Relaxed surfaces of RuPt2 (P-3m1)

Miller indices refer to the conventional cell with roughly a = 2.7 Å, c = 6.8 Å. A slab's termination, or an adsorbate's site, needn't be the most stable one. Unless it was free, the lattice is the bulk crystal's, which may come from another functional.

A (0001) slab (4 Pt and 2 Ru atoms), relaxed in r2SCAN:
6
Lattice="2.7491 0 0 -1.3745 2.3808 0 0 0 25.5164" pbc="T T F"
Pt 1.375 0.794 7.212
Ru 0 0 9.426
Pt 0 1.587 11.568
Pt 1.375 0.794 13.949
Ru 0 0 16.091
Pt 0 1.587 18.304

A (01-11) slab (14 Pt and 7 Ru atoms), relaxed in r2SCAN:
21
Lattice="2.7491 0 0 -1.3745 7.1428 0 0 0 27.9302" pbc="T T F"
Pt 1.375 2.287 7.191
Pt 0 4.775 7.191
Ru 1.375 7.131 7.372
Ru 1.374 0.764 9.422
Pt 0 3.087 9.503
Pt 1.374 5.557 9.477
Ru 0.001 1.597 11.736
Pt 1.375 3.914 11.74
Pt -0.001 6.43 11.695
Pt -0.001 0.06 13.944
Ru 1.375 2.381 13.965
Pt 0.001 4.701 13.986
Pt 1.374 0.847 16.19
Ru -0.001 3.165 16.194
Pt 1.375 5.474 16.235
Pt 0 1.674 18.427
Ru 1.376 3.997 18.509
Pt 0.001 6.346 18.453
Ru -0.001 4.773 20.558
Pt 1.375 2.475 20.74
Pt 1.374 7.129 20.74

A (10-11) slab (14 Pt and 7 Ru atoms), relaxed in r2SCAN with the first 9 atoms held:
21
Lattice="2.7491 0 0 1.3745 7.1428 0 0 0 29.3629" pbc="T T F"
Pt 2.749 2.177 11.699
Pt 1.375 6.554 12.405
Ru 1.375 3.969 13.174
Pt 1.375 1.383 13.944
Pt 2.749 5.76 14.65
Ru 2.749 3.175 15.419
Pt 2.749 0.59 16.188
Pt 1.375 4.967 16.894
Ru 1.375 2.382 17.664
Pt 2.749 3.814 7.306
Pt 2.749 1.039 7.949
Ru 1.375 5.573 8.733
Pt 1.375 2.94 9.463
Pt 1.375 0.195 10.154
Ru 2.749 4.761 10.899
Pt 2.749 6.93 18.456
Pt 2.749 4.198 19.147
Ru 2.749 1.557 19.915
Pt 1.375 6.035 20.848
Pt 1.375 3.363 21.37
Ru 1.375 0.821 21.916

A (10-12) slab (16 Pt and 8 Ru atoms), relaxed in r2SCAN:
24
Lattice="2.7491 0 0 0 8.2476 0 0 0 28.101" pbc="T T F"
Pt 1.375 1.382 7.256
Pt 1.375 4.213 7.27
Ru 1.375 6.866 7.427
Ru 0 5.517 9.14
Pt 0 2.822 9.216
Pt 0 8.247 9.172
Ru 1.375 4.126 11.142
Pt 1.375 6.807 11.086
Pt 1.375 1.453 11.172
Pt 0 5.446 13.038
Pt 0 0.043 13.098
Ru 0 2.742 13.108
Ru 1.375 1.383 14.993
Pt 1.375 4.082 15.003
Pt 1.375 6.927 15.063
Pt 0 2.672 16.93
Ru 0 -0.001 16.959
Pt 0 5.565 17.015
Pt 1.375 1.303 18.885
Pt 1.375 4.126 18.929
Ru 1.375 6.855 18.961
Ru 0 5.506 20.674
Pt 0 2.743 20.846
Pt 0 8.16 20.831

A (10-16) slab (22 Pt and 11 Ru atoms), relaxed in r2SCAN:
33
Lattice="2.7491 0 0 0 15.7924 0 0 0 29.1947" pbc="T T F"
Pt 0 0.252 7.428
Pt 1.375 13.85 8.252
Pt 0 11.838 9.33
Ru 1.375 0.407 9.633
Pt 1.375 9.774 10.368
Ru 0 14.311 10.61
Pt 0 7.671 11.356
Pt 0 1.12 11.708
Ru 1.375 12.164 11.666
Pt 1.375 5.55 12.288
Ru 0 10.011 12.703
Pt 1.375 14.564 12.844
Pt 0 3.388 13.151
Ru 1.375 7.881 13.694
Pt 0 12.382 13.92
Pt 1.375 1.255 14.2
Ru 0 5.743 14.597
Pt 1.375 10.232 14.995
Pt 0 14.897 15.275
Ru 1.375 3.606 15.5
Pt 0 8.099 16.044
Pt 1.375 12.716 16.351
Ru 0 1.476 16.492
Pt 1.375 5.937 16.907
Pt 0 10.366 17.486
Ru 1.375 15.115 17.528
Pt 0 3.816 17.838
Ru 0 12.969 18.585
Pt 1.375 1.713 18.826
Ru 1.375 11.08 19.561
Pt 0 15.441 19.864
Pt 1.375 13.429 20.943
Pt 0 11.235 21.767

A (12-32) slab (24 Pt and 12 Ru atoms), relaxed in r2SCAN:
36
Lattice="7.2733 0 0 2.0781 6.9706 0 0 0 24.5293" pbc="T T F"
Pt 1.403 2.154 7.326
Ru 7.174 0.061 7.71
Pt 7.799 4.756 7.805
Pt 6.149 2.446 8.043
Ru 4.738 0.195 8.5
Pt 5.229 4.999 8.567
Pt 3.629 2.614 8.834
Ru 2.06 0.435 9.208
Pt 2.679 5.159 9.373
Pt 1.066 2.883 9.857
Ru 6.744 0.675 10.094
Pt 7.308 5.439 10.42
Pt 5.697 3.113 10.695
Ru 4.149 0.908 10.949
Pt 4.666 5.696 11.204
Pt 3.135 3.335 11.549
Ru 1.604 1.133 11.816
Pt 2.091 5.973 12.104
Pt 7.78 3.553 12.425
Ru 6.189 1.422 12.713
Pt 6.736 6.191 12.981
Pt 5.205 3.83 13.325
Ru 3.644 1.647 13.58
Pt 4.174 6.413 13.834
Pt 2.563 4.087 14.109
Ru 1.049 1.88 14.435
Pt 8.805 6.643 14.672
Pt 7.192 4.367 15.156
Ru 5.733 2.121 15.321
Pt 6.242 6.912 15.695
Ru 3.055 2.361 16.029
Pt 4.642 4.527 15.962
Pt 1.644 0.109 16.486
Pt 2.071 4.77 16.725
Ru 7.892 2.495 16.82
Pt 6.39 0.401 17.203

A (10-16) slab (22 Pt and 11 Ru atoms), relaxed in r2SCAN:
33
Lattice="2.7491 0 0 0 15.7924 0 0 0 27.1642" pbc="T T F"
Pt 0 0.468 7.33
Pt 1.375 14.081 8.275
Ru 0 2.74 8.682
Pt 0 11.968 9.255
Ru 1.375 0.731 9.569
Pt 0 5.221 9.836
Pt 1.375 9.84 10.258
Ru 0 14.337 10.613
Pt 1.375 3.093 10.871
Pt 0 7.689 11.192
Ru 1.375 12.186 11.594
Pt 0 0.904 11.852
Pt 1.375 5.58 12.253
Ru 0 10.028 12.609
Pt 1.375 14.542 12.863
Pt 0 3.418 13.296
Ru 1.375 7.897 13.582
Pt 0 12.375 13.869
Pt 1.375 1.252 14.302
Ru 0 5.766 14.556
Pt 1.375 10.214 14.911
Pt 0 14.89 15.313
Ru 1.375 3.608 15.57
Pt 0 8.105 15.973
Pt 1.375 12.701 16.293
Ru 0 1.457 16.551
Pt 1.375 5.954 16.906
Pt 0 10.573 17.328
Ru 1.375 15.063 17.595
Pt 0 3.825 17.909
Ru 0 13.054 18.482
Pt 1.375 1.713 18.89
Pt 0 15.326 19.834

A (20-23) slab (40 Pt and 20 Ru atoms), relaxed in r2SCAN:
60
Lattice="2.7491 0 0 0 30.4904 0 0 0 24.9366" pbc="T T F"
Ru 0 30.42 7.442
Pt 0 27.799 7.621
Pt 1.375 12.621 7.708
Pt 0 25.025 7.936
Pt 1.375 9.763 7.95
Ru 1.375 7.082 8.444
Ru 0 22.327 8.459
Pt 1.375 4.444 8.603
Pt 0 19.68 8.647
Pt 1.375 1.707 8.737
Pt 0 16.869 8.964
Ru 1.375 29.398 9.305
Ru 0 14.145 9.37
Pt 0 11.432 9.711
Pt 1.375 26.696 9.714
Pt 0 8.64 10.034
Pt 1.375 23.906 10.026
Ru 0 5.944 10.312
Ru 1.375 21.222 10.336
Pt 0 3.263 10.696
Pt 1.375 18.54 10.738
Pt 0 0.461 10.99
Pt 1.375 15.704 11.019
Ru 1.375 13.028 11.377
Ru 0 28.263 11.412
Pt 1.375 10.352 11.82
Pt 0 25.602 11.825
Pt 1.375 7.462 12.1
Pt 0 22.735 12.125
Ru 1.375 4.828 12.46
Ru 0 20.085 12.476
Pt 1.375 2.178 12.811
Pt 0 17.452 12.836
Pt 0 14.562 13.117
Pt 1.375 29.802 13.111
Ru 1.375 27.141 13.525
Ru 0 11.885 13.56
Pt 0 9.21 13.918
Pt 1.375 24.453 13.947
Pt 0 6.374 14.199
Pt 1.375 21.65 14.24
Ru 0 3.692 14.6
Ru 1.375 18.97 14.624
Pt 0 1.007 14.91
Pt 1.375 16.274 14.903
Pt 1.375 13.481 15.226
Pt 0 28.708 15.223
Ru 1.375 10.769 15.567
Ru 0 26.006 15.632
Pt 1.375 8.044 15.972
Pt 0 23.207 16.199
Pt 1.375 5.234 16.289
Pt 0 20.469 16.334
Ru 1.375 2.587 16.478
Ru 0 17.832 16.492
Pt 0 15.151 16.986
Pt 1.375 30.379 17
Pt 0 12.292 17.228
Pt 1.375 27.605 17.315
Ru 1.375 24.984 17.495

A (20-23) slab (20 Pt and 10 Ru atoms), relaxed in r2SCAN with the first 12 atoms held:
30
Lattice="2.7491 0 0 1.3745 15.2452 0 0 0 24.5562" pbc="T T F"
Pt 2.749 9.229 10.365
Pt 2.749 6.389 10.656
Ru 2.749 3.719 11.036
Pt 2.749 1.048 11.417
Pt 1.375 13.454 11.707
Ru 1.375 10.784 12.088
Pt 1.375 8.113 12.468
Pt 1.375 5.274 12.759
Ru 1.375 2.603 13.14
Pt 2.749 15.178 13.52
Pt 2.749 12.339 13.811
Ru 2.749 9.668 14.191
Pt 2.749 3.331 7.328
Pt 2.749 0.474 7.56
Ru 1.375 13.02 8.054
Pt 1.375 10.364 8.26
Pt 1.375 7.553 8.595
Ru 1.375 4.839 9.01
Pt 1.375 2.146 9.327
Pt 2.749 14.59 9.629
Ru 2.749 11.905 9.938
Pt 2.749 6.963 14.567
Pt 2.749 4.156 14.853
Ru 2.749 1.437 15.249
Pt 1.375 13.909 15.763
Pt 1.375 11.179 15.91
Ru 1.375 8.568 16.097
Pt 1.375 5.827 16.634
Pt 1.375 3.042 16.937
Ru 1.375 0.42 17.099

A (12-33) slab (52 Pt and 26 Ru atoms), relaxed in r2SCAN:
78
Lattice="7.2738 0 0 1.039 14.5095 0 0 0 25.278" pbc="T T F"
Ru 1.162 14.479 7.523
Pt 2.512 0.967 7.632
Pt 3.001 8.28 7.65
Pt 5.196 1.742 7.846
Pt 5.657 9.079 7.878
Ru 0.493 2.548 8.232
Ru 1.003 9.952 8.234
Pt 3.493 10.795 8.244
Pt 3.041 3.474 8.294
Pt 5.753 4.281 8.546
Pt 6.206 11.581 8.518
Ru 1.49 12.445 8.75
Ru 1.027 5.097 9.004
Pt 3.547 5.991 9.042
Pt 4.031 13.258 9.097
Pt 6.277 6.818 9.225
Pt 6.663 14.079 9.37
Ru 1.542 7.659 9.717
Ru 1.008 0.515 9.777
Pt 3.564 1.297 10.109
Pt 4.099 8.516 10.053
Pt 6.787 9.366 10.286
Pt 6.228 2.14 10.359
Ru 1.527 3.033 10.537
Ru 2.07 10.256 10.531
Pt 4.077 3.887 10.85
Pt 4.603 11.144 10.796
Pt 7.334 11.987 11.033
Pt 6.751 4.747 11.091
Ru 2.047 5.579 11.35
Ru 2.595 12.838 11.406
Pt 4.591 6.407 11.699
Pt 5.137 13.676 11.699
Pt 7.313 7.267 11.903
Pt 6.814 0.015 11.951
Ru 2.569 8.129 12.189
Ru 2.07 0.88 12.286
Pt 5.106 8.993 12.492
Pt 4.598 1.742 12.562
Pt 7.87 9.866 12.716
Pt 7.363 2.614 12.786
Ru 3.125 10.728 12.992
Ru 2.626 3.479 13.089
Pt 5.655 11.592 13.327
Pt 5.155 4.341 13.375
Pt 0.604 5.2 13.579
Pt 1.097 12.441 13.579
Ru 3.148 6.029 13.928
Ru 3.638 13.28 13.872
Pt 5.717 6.861 14.187
Pt 6.174 14.13 14.245
Pt 1.118 7.72 14.428
Pt 0.592 0.463 14.482
Ru 3.125 1.351 14.747
Ru 3.668 8.574 14.741
Pt 6.241 9.467 14.919
Pt 5.682 2.241 14.992
Pt 1.096 3.092 15.225
Pt 1.631 10.31 15.169
Ru 4.187 11.093 15.501
Ru 3.653 3.948 15.561
Pt 6.844 12.039 15.908
Pt 6.192 4.789 16.053
Pt 1.648 5.617 16.236
Pt 2.203 12.859 16.181
Ru 4.168 6.511 16.274
Ru 4.744 13.673 16.528
Pt 6.716 7.326 16.732
Pt 6.262 0.027 16.76
Pt 1.702 0.813 17.034
Ru 4.192 1.656 17.044
Pt 2.154 8.133 16.984
Ru 4.702 9.059 17.046
Pt 6.812 2.529 17.4
Pt 7.273 9.866 17.432
Pt 2.194 3.328 17.628
Pt 2.682 10.64 17.646
Ru 5.072 11.638 17.755

A (10-15) slab (20 Pt and 10 Ru atoms), relaxed in r2SCAN:
30
Lattice="2.7491 0 0 1.3745 13.6766 0 0 0 27.2041" pbc="T T F"
Pt 2.749 0.861 7.332
Pt 2.749 12.428 8.418
Ru 2.749 3.213 8.528
Ru 1.375 1.273 9.546
Pt 2.749 5.753 9.508
Pt 1.375 10.391 9.537
Pt 2.749 8.305 10.623
Pt 1.375 3.716 10.695
Ru 1.375 12.832 10.735
Pt 2.749 1.598 11.813
Pt 1.375 6.297 11.899
Ru 2.749 10.743 11.86
Ru 1.375 8.719 12.993
Pt 2.749 13.206 12.97
Pt 2.749 4.213 13.086
Pt 1.375 11.123 14.118
Pt 1.375 2.129 14.234
Ru 2.749 6.616 14.211
Ru 1.375 4.593 15.344
Pt 2.749 9.039 15.305
Pt 2.749 0.061 15.391
Ru 2.749 2.504 16.469
Pt 2.749 11.62 16.509
Pt 1.375 7.031 16.581
Ru 1.375 0.387 17.658
Pt 2.749 4.945 17.667
Pt 1.375 9.583 17.696
Ru 1.375 12.122 18.676
Pt 1.375 2.908 18.786
Pt 2.749 0.799 19.872

A (11-27) slab (26 Pt and 13 Ru atoms), relaxed in r2SCAN:
39
Lattice="4.7615 0 0 2.3808 11.7443 0 0 0 25.8755" pbc="T T F"
Pt 0.869 1.503 7.461
Pt 3.215 0.384 8.067
Ru 4.685 3.745 8.409
Pt 3.179 10.943 8.829
Ru 2.537 2.854 8.926
Pt 3.998 6.206 9.315
Pt 5.568 9.846 9.567
Ru 4.742 1.585 9.882
Pt 1.634 5.166 9.854
Pt 3.197 8.695 10.289
Ru 2.383 0.473 10.639
Pt 3.997 3.993 10.881
Pt 5.579 7.61 11.07
Ru 2.383 11.086 11.431
Pt 1.602 2.855 11.555
Pt 3.167 6.503 11.922
Ru 4.743 9.964 12.164
Pt 3.975 1.712 12.391
Pt 5.557 5.365 12.711
Ru 2.381 8.849 12.938
Pt 1.585 0.589 13.165
Pt 3.167 4.242 13.485
Ru 4.78 7.734 13.712
Pt 6.356 11.196 13.954
Pt 0.779 3.099 14.32
Ru 2.378 6.612 14.444
Pt 3.944 10.089 14.805
Pt 3.146 1.961 14.995
Ru 4.759 5.481 15.236
Pt 6.326 9.003 15.586
Pt 0.746 0.788 16.022
Ru 2.4 4.369 15.993
Pt 3.955 7.853 16.309
Pt 5.525 11.492 16.56
Ru 4.606 3.1 16.949
Pt 1.583 6.756 17.047
Ru 2.457 2.209 17.466
Pt 3.927 5.57 17.809
Pt 1.511 4.451 18.414

A (01-14) slab (20 Pt and 10 Ru atoms), relaxed in r2SCAN:
30
Lattice="2.7491 0 0 0 11.6636 0 0 0 29.4366" pbc="T T F"
Pt 1.375 1.855 7.371
Pt 0 3.863 8.615
Ru 0 0.053 8.718
Pt 1.375 9.748 9.83
Pt 1.375 5.767 9.922
Ru 1.375 1.888 9.992
Pt 0 7.741 11.207
Pt 0 0.016 11.342
Ru 0 3.88 11.323
Pt 1.375 2.012 12.64
Ru 1.375 5.88 12.657
Pt 1.375 9.647 12.723
Pt 0 3.954 13.972
Ru 0 7.746 14.003
Pt 0 11.614 14.1
Pt 1.375 5.881 15.337
Ru 1.375 9.748 15.433
Pt 1.375 1.877 15.464
Pt 0 7.847 16.714
Pt 0 3.819 16.796
Ru 0 11.614 16.78
Ru 1.375 1.95 18.114
Pt 1.375 5.815 18.095
Pt 1.375 9.753 18.23
Ru 0 3.942 19.444
Pt 0 0.064 19.515
Pt 0 7.746 19.606
Ru 1.375 5.778 20.719
Pt 1.375 1.968 20.822
Pt 0 3.976 22.066

A (10-11) slab (28 Pt and 14 Ru atoms), relaxed in r2SCAN:
42
Lattice="2.7491 0 0 0 14.2855 0 0 0 30.1323" pbc="T T F"
Ru 0 14.256 7.489
Pt 0 11.675 8.024
Pt 1.375 4.638 8.072
Pt 1.375 1.911 8.509
Pt 0 8.993 8.692
Ru 0 6.374 9.497
Ru 1.375 13.481 9.462
Pt 0 3.712 10.212
Pt 1.375 10.89 10.261
Pt 0 0.973 10.908
Pt 1.375 8.163 10.899
Ru 1.375 5.574 11.635
Ru 0 12.685 11.755
Pt 1.375 2.961 12.439
Pt 0 10.116 12.506
Pt 0 7.348 13.145
Pt 1.375 0.196 13.189
Ru 0 4.766 13.92
Ru 1.375 11.902 13.997
Pt 0 2.181 14.687
Pt 1.375 9.307 14.743
Pt 1.375 6.566 15.389
Pt 0 13.693 15.445
Ru 1.375 3.971 16.135
Ru 0 11.108 16.212
Pt 1.375 1.392 16.944
Pt 0 8.525 16.987
Pt 0 5.758 17.627
Pt 1.375 12.913 17.694
Ru 0 3.188 18.378
Ru 1.375 10.3 18.497
Pt 0 0.615 19.224
Pt 1.375 7.71 19.233
Pt 1.375 4.984 19.871
Pt 0 12.161 19.921
Ru 0 9.5 20.636
Ru 1.375 2.393 20.67
Pt 0 6.881 21.441
Pt 1.375 13.963 21.624
Pt 0 4.199 22.109
Pt 1.375 11.236 22.06
Ru 0 1.618 22.643

A (11-26) slab (24 Pt and 12 Ru atoms), relaxed in r2SCAN:
36
Lattice="4.7615 0 0 0 10.6474 0 0 0 25.6231" pbc="T T F"
Pt 0.868 1.867 7.443
Pt 3.214 0.794 8.126
Ru 4.701 4.158 8.244
Ru 2.534 3.306 8.827
Pt 3.996 6.68 8.969
Pt 0.809 10.308 8.957
Pt 1.633 5.681 9.586
Pt 3.193 9.213 9.738
Ru 4.745 2.112 9.861
Pt 0.804 8.201 10.624
Ru 2.393 1.032 10.683
Pt 3.995 4.592 10.69
Pt 1.598 3.507 11.446
Ru 4.757 0.004 11.54
Pt 3.162 7.164 11.554
Pt 3.97 2.426 12.349
Ru 2.358 9.582 12.348
Pt 0.799 6.095 12.43
Pt 1.582 1.359 13.193
Pt 3.172 5.028 13.275
Ru 0.023 8.52 13.275
Pt 3.98 0.291 14.069
Ru 2.385 7.451 14.083
Pt 0.783 3.947 14.177
Pt 3.147 2.863 14.933
Ru 4.749 6.423 14.94
Pt 1.577 9.901 14.999
Ru 2.397 5.343 15.762
Pt 3.949 8.889 15.885
Pt 0.747 1.774 16.037
Pt 3.147 0.774 16.654
Pt 1.571 7.794 16.666
Ru 4.608 4.149 16.796
Ru 2.441 3.297 17.379
Pt 3.929 6.661 17.497
Pt 1.513 5.587 18.18

A (21-31) slab (24 Pt and 12 Ru atoms), relaxed in r2SCAN:
36
Lattice="7.2733 0 0 2.5976 6.7942 0 0 0 25.4034" pbc="T T F"
Pt 7.833 4.352 7.4
Ru 9.335 6.42 8.066
Pt 5.265 4.294 8.166
Pt 0.927 1.781 8.392
Ru 6.857 6.288 8.842
Pt 2.699 4.008 8.913
Pt 5.577 1.756 8.964
Ru 4.127 6.22 9.584
Pt 3.128 1.523 10.034
Pt 7.303 3.893 9.976
Ru 8.858 6.078 10.489
Pt 4.651 3.797 10.772
Pt 7.786 1.4 11.042
Ru 6.22 5.95 11.375
Pt 2.101 3.717 11.708
Pt 5.182 1.278 11.899
Ru 3.683 5.843 12.228
Pt 6.741 3.584 12.583
Pt 2.611 1.184 12.82
Ru 8.266 5.719 13.175
Pt 4.17 3.491 13.504
Pt 7.251 1.051 13.696
Ru 5.729 5.613 14.028
Pt 1.565 3.368 14.361
Pt 4.701 0.971 14.632
Ru 3.091 5.484 14.915
Pt 2.048 0.875 15.427
Pt 6.223 3.245 15.369
Ru 7.822 5.342 15.819
Pt 3.775 3.012 16.44
Pt 6.652 0.76 16.49
Ru 5.092 5.274 16.562
Pt 1.151 2.987 17.011
Pt 4.086 0.474 17.238
Ru 2.614 5.142 17.337
Pt 1.519 0.416 18.003

A (31-42) slab (32 Pt and 16 Ru atoms), relaxed in r2SCAN with the first 19 atoms held:
48
Lattice="8.2476 0 0 -2.7498 8.2474 0 0 0 25.1948" pbc="T T F"
Ru 4.123 4.124 10.654
Pt 7.383 0.576 10.857
Pt -0.511 5.38 11.098
Ru 2.749 1.833 11.301
Pt 3.259 6.533 11.505
Pt 6.362 3.089 11.746
Ru -1.375 7.789 11.949
Pt 1.884 4.242 12.153
Pt 4.988 0.798 12.394
Ru 5.498 5.498 12.597
Pt 0.51 1.951 12.801
Pt 0.864 6.755 13.042
Ru 4.123 3.207 13.245
Pt 4.633 7.907 13.449
Pt -0.511 4.464 13.69
Ru 2.749 0.917 13.893
Pt 3.259 5.616 14.097
Pt 6.362 2.173 14.338
Ru -1.375 6.873 14.541
Pt 4.97 2.67 7.402
Pt 3.568 0.43 7.981
Ru 4.123 5.011 8.307
Pt 7.3 1.509 8.354
Pt -0.556 6.439 8.545
Pt 3.246 7.41 8.837
Ru 2.821 2.839 8.868
Pt 6.474 4.093 9.056
Pt 1.759 5.207 9.342
Ru 1.354 0.52 9.433
Pt 5.038 1.682 9.874
Ru 5.481 6.405 10.027
Pt 0.516 2.935 10.106
Pt 0.879 7.637 10.471
Pt 1.865 3.356 14.739
Pt 2.23 8.093 15.101
Ru 5.529 4.583 15.17
Pt 0.462 1.061 15.329
Ru 4.164 2.267 15.797
Pt 0.946 5.826 15.812
Pt 4.514 6.954 16.132
Ru -0.067 8.201 16.33
Pt -0.362 3.585 16.48
Pt 3.272 4.63 16.69
Pt 6.453 1.306 16.914
Ru -1.442 5.918 16.927
Pt 1.946 2.329 17.247
Ru 5.515 3.675 17.504
Pt 0.536 0.073 17.801

A (20-25) slab (24 Pt and 12 Ru atoms), relaxed in r2SCAN:
36
Lattice="2.7491 0 0 1.3745 17.9751 0 0 0 24.7416" pbc="T T F"
Pt 2.748 2.486 7.259
Ru 2.749 5.059 7.679
Pt 2.749 7.783 7.795
Pt 2.747 10.59 8.108
Ru 2.748 13.209 8.548
Pt 2.749 15.928 8.638
Pt 1.374 0.734 8.871
Ru 1.375 3.507 9.267
Pt 1.374 6.228 9.575
Pt 1.373 9.011 9.914
Ru 1.374 11.678 10.107
Pt 1.373 14.385 10.435
Pt 1.375 17.211 10.713
Ru 2.749 1.895 10.978
Pt 2.75 4.578 11.299
Pt 2.749 7.455 11.722
Ru 2.748 10.098 11.982
Pt 2.747 12.74 12.191
Pt 2.751 15.643 12.551
Ru 1.375 0.31 12.76
Pt 1.375 2.953 13.019
Pt 1.374 5.83 13.442
Ru 1.375 8.513 13.763
Pt 1.374 11.172 14.029
Pt 1.376 13.998 14.307
Ru 1.375 16.705 14.634
Pt 2.75 1.397 14.827
Pt 2.749 4.18 15.166
Ru 2.748 6.901 15.475
Pt 2.749 9.674 15.87
Pt 2.749 12.455 16.104
Ru 2.751 15.174 16.194
Pt 2.751 17.793 16.633
Pt 1.375 2.625 16.946
Ru 1.375 5.349 17.063
Pt 1.376 7.922 17.482

A (10-14) slab (20 Pt and 10 Ru atoms), relaxed in r2SCAN:
30
Lattice="2.7491 0 0 0 11.6636 0 0 0 28.5202" pbc="T T F"
Pt 0 1.38 7.331
Ru 0 3.82 8.295
Pt 1.375 11.047 8.6
Pt 0 6.415 8.958
Ru 1.375 1.976 9.502
Pt 0 9.083 9.843
Pt 1.375 4.529 10.4
Ru 0 11.644 10.887
Pt 1.375 7.196 11.279
Pt 0 2.553 11.738
Ru 1.375 9.718 12.167
Pt 0 5.261 12.741
Pt 1.375 0.608 13.074
Ru 0 7.787 13.528
Pt 1.375 3.303 14.118
Pt 0 10.306 14.402
Ru 1.375 5.823 14.992
Pt 0 1.338 15.446
Pt 1.375 8.348 15.78
Ru 0 3.892 16.354
Pt 1.375 11.056 16.782
Pt 0 6.413 17.242
Ru 1.375 1.965 17.634
Pt 0 9.08 18.121
Pt 1.375 4.526 18.677
Ru 0 11.633 19.018
Pt 1.375 7.194 19.562
Pt 0 2.562 19.92
Ru 1.375 9.79 20.225
Pt 1.375 0.565 21.189

A (12-33) slab (26 Pt and 13 Ru atoms), relaxed in r2SCAN with the first 15 atoms held:
39
Lattice="7.2733 0 0 -0.5195 7.2552 0 0 0 24.9759" pbc="T T F"
Ru 4.156 1.339 10.551
Pt 3.117 3.81 10.853
Pt 2.078 6.458 11.084
Ru 1.559 1.674 11.386
Pt 0.52 4.145 11.688
Pt 6.754 6.793 11.919
Ru 6.234 2.009 12.221
Pt 5.195 4.48 12.524
Pt 4.156 7.128 12.755
Ru 3.637 2.344 13.057
Pt 2.598 4.815 13.359
Pt 2.078 0.208 13.59
Ru 1.039 2.678 13.892
Pt 0 5.149 14.194
Pt 6.754 0.542 14.425
Ru 7.128 0.058 7.451
Pt 6.146 2.462 7.598
Pt 5.193 5.049 7.814
Ru 4.745 0.321 8.207
Pt 3.598 2.76 8.302
Pt 2.634 5.439 8.537
Ru 2.026 0.649 8.935
Pt 1.08 3.126 9.076
Pt 0.091 5.686 9.297
Ru 6.785 0.998 9.719
Pt 5.743 3.487 10.065
Pt 4.707 6.086 10.312
Ru 5.757 3.018 14.742
Pt 4.644 5.502 14.973
Pt 4.134 0.86 15.205
Ru 3.121 3.343 15.564
Pt 2.076 5.81 16.012
Pt 1.573 1.22 16.204
Ru 0.491 3.666 16.274
Pt 6.808 6.159 16.717
Pt 6.327 1.571 16.999
Ru 5.234 4.012 17.03
Pt 4.269 6.568 17.393
Pt 3.79 1.894 17.632

A (21-32) slab (48 Pt and 24 Ru atoms), relaxed in r2SCAN:
72
Lattice="7.2738 0 0 -3.1179 13.9403 0 0 0 24.852" pbc="T T F"
Pt -0.935 4.574 7.421
Pt 1.108 11.565 7.386
Ru 4.128 13.877 7.538
Pt -0.436 7.097 8.148
Pt -1.512 11.922 8.11
Pt 4.763 0.167 8.155
Ru 0.434 2.473 8.245
Pt 3.665 4.941 8.168
Ru 2.555 9.585 8.302
Pt 2.162 0.546 8.704
Pt 4.088 7.493 8.811
Pt 5.175 2.705 8.86
Pt 0.009 9.657 8.856
Ru 3.197 12.01 8.904
Ru 1.062 5.096 9.031
Pt 2.57 3.009 9.677
Pt 4.695 9.972 9.704
Ru 1.592 7.668 9.782
Ru 6.765 0.763 9.872
Pt 5.739 5.331 9.892
Pt 0.565 12.291 9.888
Pt 4.2 0.938 10.725
Ru 0.038 3.241 10.674
Pt 3.036 5.604 10.689
Pt -0.98 7.906 10.689
Ru 2.075 10.198 10.72
Pt -2.152 12.578 10.69
Pt 1.527 1.192 11.521
Pt 3.584 8.154 11.508
Pt 4.728 3.459 11.57
Ru 0.488 5.78 11.578
Pt -0.478 10.434 11.567
Ru 2.584 12.773 11.581
Pt 2.027 3.726 12.4
Ru 1.033 8.381 12.397
Pt 4.098 10.697 12.399
Ru 6.24 1.377 12.455
Pt 5.247 6.033 12.452
Pt 0.058 13.001 12.453
Pt 3.69 1.605 13.344
Ru -0.488 3.978 13.274
Pt 2.546 6.299 13.282
Pt -1.527 8.566 13.331
Ru 1.571 10.925 13.271
Pt -2.64 13.265 13.285
Pt 3.074 8.82 14.127
Ru 2.081 13.501 14.132
Pt 0.98 1.852 14.163
Pt 4.238 4.154 14.163
Ru -0.038 6.518 14.178
Pt -0.966 11.12 14.162
Pt 1.535 4.427 14.96
Ru 0.509 8.995 14.98
Pt 3.591 11.408 14.964
Ru 5.682 2.09 15.07
Pt -0.539 13.726 15.148
Pt 4.704 6.749 15.175
Ru 6.212 4.662 15.821
Ru 0.959 11.688 15.948
Pt -0.009 0.101 15.996
Pt 3.186 2.266 16.041
Pt 2.099 7.053 15.992
Pt 5.111 9.212 16.148
Ru 4.719 0.173 16.55
Ru -0.434 7.285 16.607
Pt 0.436 2.661 16.704
Pt 3.609 4.817 16.684
Pt 2.51 9.591 16.697
Pt -1.606 11.777 16.742
Ru 0.027 9.822 17.314
Pt 0.935 5.185 17.431
Pt 3.048 12.134 17.466

A (11-25) slab (22 Pt and 11 Ru atoms), relaxed in r2SCAN:
33
Lattice="4.7615 0 0 2.3808 9.6221 0 0 0 25.2317" pbc="T T F"
Pt 0.864 2.289 7.411
Ru 4.69 4.622 8.038
Pt 3.226 1.287 8.174
Pt 3.984 7.201 8.536
Ru 2.522 3.821 8.727
Pt 0.82 0.168 9.063
Pt 1.619 6.262 9.24
Ru 4.77 2.702 9.808
Pt 5.568 8.867 10.024
Pt 3.982 5.292 10.434
Ru 2.375 1.778 10.697
Pt 3.147 7.924 11.065
Pt 1.587 4.283 11.284
Ru 4.755 0.777 11.654
Pt 5.552 6.941 12.036
Pt 3.967 3.27 12.255
Ru 4.762 9.426 12.616
Pt 3.175 5.96 12.977
Pt 1.591 2.289 13.195
Ru 2.387 8.454 13.577
Pt 5.555 4.947 13.947
Pt 3.996 1.307 14.167
Ru 4.767 7.453 14.535
Pt 3.161 3.939 14.798
Pt 1.574 0.364 15.208
Ru 2.373 6.528 15.423
Pt 0.762 2.969 15.992
Pt 6.322 9.063 16.169
Ru 4.621 5.41 16.504
Pt 3.158 2.03 16.695
Pt 3.916 7.944 17.058
Ru 2.453 4.608 17.194
Pt 6.279 6.942 17.821
